Relaxed structures: amorphous Hf77Zr15Si8 oxide

A learned potential made each cell by melting and quenching, and DFT then relaxed it at 0 K.

A cell of the glass, with its volume free (Hf26O68Si3Zr5), relaxed in r2SCAN+rVV10:
102
Lattice="10.9492 0 0 0 10.9492 0 0 0 10.9492" pbc="T T T"
O 8.403 1.865 0.106
O 10.742 2.267 0.279
O 10.298 7.818 0.282
O 2.156 8.886 0.267
Hf 1.878 2.089 0.622
Zr 5.235 2.85 0.73
O 5.117 8.868 0.929
O 6.819 3.903 1.137
Si 9.562 1.679 1.239
O 1.906 0.302 1.29
O 2.799 5.75 1.274
Hf 7.666 5.661 1.26
Hf 1.159 7.35 1.283
Hf 4.53 7.019 1.383
O 7.706 7.83 1.389
Hf 9.274 9.126 1.388
O 3.299 3.235 1.451
O 9.743 0.14 1.679
Hf 3.317 10.005 1.836
O 4.682 0.722 2.005
O 1.035 3.002 2.323
O 3.062 7.97 2.389
O 0.175 8.751 2.464
O 0.592 5.916 2.6
O 5.896 6.127 2.666
O 9.388 2.26 2.764
Hf 2.139 4.582 2.864
O 5.376 2.956 3.098
O 8.596 5.991 3.05
O 8.502 9.438 3.294
Si 5.324 1.357 3.36
O 6.823 0.746 3.607
Hf 8.788 0.426 3.689
O 2.57 10.264 3.675
Zr 7.293 7.688 3.866
Hf 0.441 2.307 4.116
O 10.761 0.305 4.327
O 3.562 4.897 4.282
Hf 10.195 6.076 4.325
Hf 0.786 9.432 4.294
Hf 5.698 4.622 4.43
O 5.892 9.027 4.521
O 0.739 4.335 4.565
O 2.176 1.797 4.71
O 4.734 0.89 4.796
O 0.567 7.495 4.878
O 7.192 3.537 5.206
O 8.79 7.582 5.207
O 6.138 6.491 5.254
Hf 2.972 0.246 5.747
O 8.413 0.351 5.665
Zr 6.381 10.774 5.737
O 10.255 2.407 5.819
O 9.509 5.1 5.843
O 2.12 9.357 5.865
O 4.974 4.035 6.301
O 3.404 7.028 6.337
O 10.517 9.555 6.253
Hf 3.099 4.982 6.363
Zr 5.182 8.025 6.411
O 7.062 9.101 6.727
O 4.61 10.045 6.722
Hf 10.216 0.614 6.847
Hf 10.889 4.133 6.79
O 1.239 5.737 6.811
Hf 1.348 7.748 6.842
O 1.939 3.42 6.974
O 1.275 0.534 7.074
Hf 6.741 3.161 7.058
Zr 8.948 8.615 7.158
O 6.285 1.168 7.401
O 3.622 1.392 7.376
O 10.474 7.428 7.849
O 9.058 10.615 8.24
Hf 1.931 2.009 8.331
O 6.825 4.687 8.301
O 5.62 7.549 8.344
O 10.775 2.187 8.369
O 3.595 5.21 8.373
O 8.225 2.444 8.503
O 10.166 4.785 8.573
O 1.986 8.173 8.641
Hf 4.665 0.419 8.801
Hf 5.45 5.733 9.128
O 8.299 7.736 9.211
O 6.32 10.134 9.165
Hf 7.68 0.615 9.483
O 3.858 9.744 9.527
Hf 9.997 6.585 9.618
Hf 9.587 3.259 9.716
Si 2.949 8.496 9.849
O 3.09 1.389 9.942
O 1.623 3.458 9.909
O 5.825 1.584 10.115
Hf 2.641 5.12 10.175
O 3.752 7.084 10.281
Hf 6.744 8.554 10.338
O 0.975 6.218 10.417
O 4.608 4.423 10.558
O 9.054 5.079 10.826
O 6.238 6.503 10.875
O 8.106 10.013 10.885

A cell of the glass, with its volume free (Hf26O66Si2Zr5), relaxed in r2SCAN+rVV10:
99
Lattice="10.6948 0 0 0 10.6948 0 0 0 10.6948" pbc="T T T"
Zr 6.978 1.908 0.011
Zr 0.465 4.7 0.281
O 6.649 7.724 0.351
Si 9.473 0.034 0.463
O 7.063 3.921 0.586
O 5.279 5.747 0.659
O 2.417 5.99 0.821
O 8.891 9.21 0.814
O 4.133 3.517 0.868
O 1.211 2.862 0.989
O 8.501 6.081 1.057
O 5.823 0.431 1.165
O 8.774 1.403 1.203
O 4.17 8.935 1.329
O 1.047 8.533 1.351
O 2.962 0.36 1.509
O 9.685 3.769 1.453
Hf 9.862 7.524 1.487
O 10.686 0.183 1.82
Hf 2.889 2.31 1.91
Hf 5.416 7.476 1.905
O 0.293 5.829 2.097
Hf 10.458 2.148 2.337
Hf 8.101 4.531 2.36
Zr 4.915 4.516 2.648
Hf 4.996 10.398 2.818
O 6.604 5.995 2.947
Hf 1.488 9.96 2.899
O 2.824 4.193 2.973
O 4.009 6.426 2.971
Hf 1.971 6.24 3.063
O 4.446 2.12 3.226
O 6.139 8.767 3.214
O 6.685 3.357 3.27
O 9.447 7.72 3.413
O 1.586 1.874 3.465
O 1.373 8.12 3.765
O 3.269 10.146 3.945
O 9.724 2.714 4.131
O 8.791 5.198 4.127
Hf 7.706 6.962 4.533
O 5.844 0.341 4.563
O 1.26 5.121 4.638
O 0.157 10.404 4.635
Zr 5.83 2.374 4.833
O 4.627 4.257 4.792
Hf 2.601 3.4 4.898
Hf 10.426 8.41 5.2
O 8.199 8.804 5.25
Hf 10.166 4.653 5.517
Hf 10.048 1.366 5.695
O 3.736 1.886 5.814
O 8.141 0.965 5.886
O 0.864 2.945 5.921
O 6.567 6.169 5.887
Hf 3.847 10.478 5.869
O 9.349 6.615 6.034
O 5.137 8.935 6.046
O 1.162 7.362 6.13
Hf 6.97 10.063 6.152
O 3.974 6.683 6.644
O 6.007 3.17 6.656
O 2.861 4.28 6.837
Hf 5.215 5.064 6.753
O 9.228 3.335 6.855
O 5.393 0.512 7.148
O 2.476 9.903 7.053
O 10.091 9.035 7.23
O 0.35 5.203 7.428
Hf 2.156 6.292 7.386
O 0.265 1.126 7.491
O 7.012 8.914 7.805
Hf 4.592 2.186 7.943
Hf 5.095 7.98 7.861
Hf 1.228 3.075 7.985
Zr 9.871 6.986 8.049
Hf 0.872 10.043 8.306
O 2.702 1.883 8.539
Si 8.887 3.549 8.453
O 6.009 6.337 8.5
O 1.083 7.805 8.564
O 4.793 4.119 8.688
O 8.551 5.129 8.747
O 7.669 2.645 8.965
O 3.423 6.884 9.149
O 10.3 3.327 9.306
O 1.938 4.498 9.426
O 8.487 7.498 9.372
O 5.234 9.215 9.487
O 5.137 1.417 9.725
Hf 7.357 9.101 9.798
O 2.457 9.634 9.769
O 8.049 0.245 9.985
O 10.565 10.564 9.96
Hf 3.802 5.006 10.178
Hf 7.172 5.871 10.171
O 0.077 6.629 10.349
Hf 1.928 7.726 10.41
Hf 4.111 10.472 10.522

A cell of the glass, with its volume free (Hf26O68Si3Zr5), relaxed in r2SCAN+rVV10:
102
Lattice="10.8181 0 0 0 10.8181 0 0 0 10.8181" pbc="T T T"
O 4.386 0.594 0.23
O 1.572 1.412 0.28
O 5.242 8.95 0.9
O 4.606 3.118 0.967
Hf 10.526 1.709 1.127
O 9.506 5.537 1.148
Hf 1.614 8.026 1.076
Hf 6.85 2.038 1.319
O 0.358 3.601 1.465
O 7.277 4.055 1.518
O 3.408 7.143 1.566
O 1.162 5.943 1.744
Zr 8.865 7.623 1.806
O 7.012 6.709 1.893
O 10.71 8.512 2.006
O 8.696 1.792 2.051
O 2.268 9.659 2.13
Hf 4.101 10.481 2.07
O 6.168 0.431 2.351
Si 4.62 3.728 2.449
Hf 5.256 7.495 2.406
O 5.034 5.284 2.522
O 10.767 0.477 2.752
O 3.379 1.205 3.022
Hf 10.527 4.706 3.065
Hf 2.744 5.936 3.119
O 5.831 2.911 3.174
O 3.181 3.807 3.218
O 8.286 8.918 3.346
Zr 7.231 5.045 3.352
O 9.079 6.288 3.468
O 5.147 9.246 3.459
Hf 0.524 9.559 3.715
O 0.543 2.782 3.784
O 8.826 3.774 3.765
O 1.604 7.637 3.818
Zr 6.873 10.218 3.984
Hf 9.616 1.782 4.133
O 4.147 6.922 4.137
Hf 2.397 2.185 4.348
O 1.258 5.144 4.254
O 7.694 1.279 4.5
O 6.742 6.804 4.533
O 1.955 10.358 4.924
O 10.148 0.102 5.177
Zr 6.137 2.382 5.229
O 6.247 4.458 5.222
Hf 8.613 7.301 5.263
O 10.428 8.381 5.345
O 4.088 2.333 5.54
O 5.788 0.203 5.601
O 10.054 5.752 5.615
Hf 1.098 6.68 5.581
Hf 5.061 6.258 5.8
O 9.95 2.838 6.046
O 7.851 9.165 6.016
O 2.948 5.638 6.134
O 1.732 1.887 6.314
Si 2.263 9.77 6.396
O 5.308 8 6.605
O 2.171 8.163 6.577
Zr 9.623 10.055 6.908
O 3.643 10.356 6.927
Si 0.36 2.376 7.008
O 8.205 6.421 7.103
Hf 6.084 9.692 7.108
O 6.046 2.386 7.229
Hf 4.1 1.457 7.434
Hf 9.753 4.852 7.385
O 4.922 5.309 7.645
O 0.765 6.161 7.628
O 1.067 10.015 7.58
O 8.105 0.213 7.831
O 0.664 3.719 7.879
O 10.5 1.239 8.014
O 8.267 3.561 8.11
Hf 2.871 5.149 8.121
O 9.873 8.446 8.234
Hf 6.196 3.996 8.443
O 5.345 0.209 8.542
Hf 1.231 7.921 8.58
O 2.611 1.3 8.826
O 4.226 3.191 8.808
O 2.942 6.882 8.898
O 6.711 8.795 8.906
Hf 8.184 7.383 8.975
Hf 8.55 1.63 9.204
O 9.625 5.583 9.355
Hf 1.016 0.252 9.473
O 6.984 5.673 9.515
O 6.923 2.911 10.108
O 2.169 4.22 10.09
O 1.638 9.307 10.152
O 0.729 6.998 10.336
Hf 5.915 10.159 10.268
O 10.015 0.52 10.355
O 9.62 3.068 10.405
Hf 3.21 2.438 10.457
Hf 8.225 4.574 10.649
O 7.389 0.587 10.658
Hf 0.419 5.052 10.764
O 8.535 8.069 10.77

A cell of the glass, with its volume free (Hf26O66Si2Zr5), relaxed in r2SCAN+rVV10:
99
Lattice="10.6889 0 0 0 10.6889 0 0 0 10.6889" pbc="T T T"
O 5.74 5.587 0.123
Hf 4.226 10.026 0.107
O 3.997 8.042 0.404
O 10.661 0.696 0.632
O 6.893 1.807 0.595
O 0.151 5.151 0.802
Hf 7.879 9.063 0.84
Hf 2.102 4.308 0.987
O 9.906 8.616 1.012
O 2.086 2.162 1.108
O 6.044 9.767 1.103
Hf 6.358 3.895 1.234
O 7.582 7.091 1.21
Hf 4.27 6.424 1.531
O 4.415 0.816 1.574
O 3.995 3.941 1.596
O 9.468 2.591 1.664
Hf 0.456 7.077 1.651
O 2.346 6.161 2.006
Hf 0.447 1.554 2.481
O 7.817 4.523 2.533
O 8.113 10.338 2.467
Hf 6.321 0.606 2.597
Hf 3.546 2.185 2.673
O 5.62 5.329 2.694
O 1.178 3.633 2.752
O 5.748 2.636 2.934
Zr 9.794 4.213 2.895
O 9.59 6.32 2.87
O 5.513 7.684 3.1
Hf 7.303 6.54 3.185
O 2.174 0.814 3.393
O 0.738 7.942 3.43
O 3.205 8.778 3.364
O 10.536 10.577 3.496
O 5.304 10.244 3.871
Si 4.684 8.757 4.029
O 10.082 2.477 4.095
O 8.328 8.178 4.162
Hf 1.625 9.664 4.178
Hf 5.304 4.229 4.494
Hf 8.845 10.129 4.48
O 7.393 0.923 4.558
O 3.751 2.823 4.608
Hf 10.065 7.057 4.765
O 9.675 4.901 4.918
O 3.925 5.526 5.018
O 6.934 5.628 4.957
O 10.555 9.078 5.538
O 4.617 8.504 5.633
Hf 10.427 3.159 5.952
O 0.985 6.713 6.007
O 2.388 10.111 6.017
O 6.249 3.473 6.093
O 1.628 3.907 6.14
O 0.862 1.501 6.323
Hf 6.941 1.521 6.408
O 4.788 1.242 6.51
Hf 2.954 2.288 6.516
Zr 2.662 5.611 6.496
O 8.925 6.871 6.527
O 8.911 0.061 6.599
O 8.526 2.882 6.552
Hf 7.921 4.905 6.571
Zr 4.393 9.956 7.019
O 6.45 10.144 7.103
Hf 0.531 10.301 7.072
O 3.738 3.909 7.513
O 9.909 4.703 7.528
Hf 10.533 7.145 7.751
O 3.933 6.501 7.908
O 2.71 1.27 8.245
O 6.711 5.41 8.222
O 1.401 8.644 8.192
O 9.754 8.932 8.388
Hf 7.979 9.888 8.357
O 1.377 5.997 8.524
O 7.393 1.559 8.702
O 4.004 9.115 8.802
O 0.192 0.398 8.851
Hf 4.75 4.921 8.921
Hf 2.821 7.511 9.328
O 10.259 2.693 9.441
Hf 10.674 4.654 9.397
O 9.553 6.42 9.447
O 5.193 0.518 9.502
O 7.366 8.3 9.534
Zr 1.544 1.626 9.808
Si 6.142 1.752 9.76
O 5.396 3.176 9.838
O 1.791 3.695 9.765
Zr 7.616 6.189 9.978
Hf 0.287 9.544 10.211
O 8.57 10.506 10.222
O 3.358 5.667 10.356
Hf 8.973 1.823 10.61
O 8.014 4.2 10.556
O 2.201 10.36 10.567
O 1.305 7.807 10.673
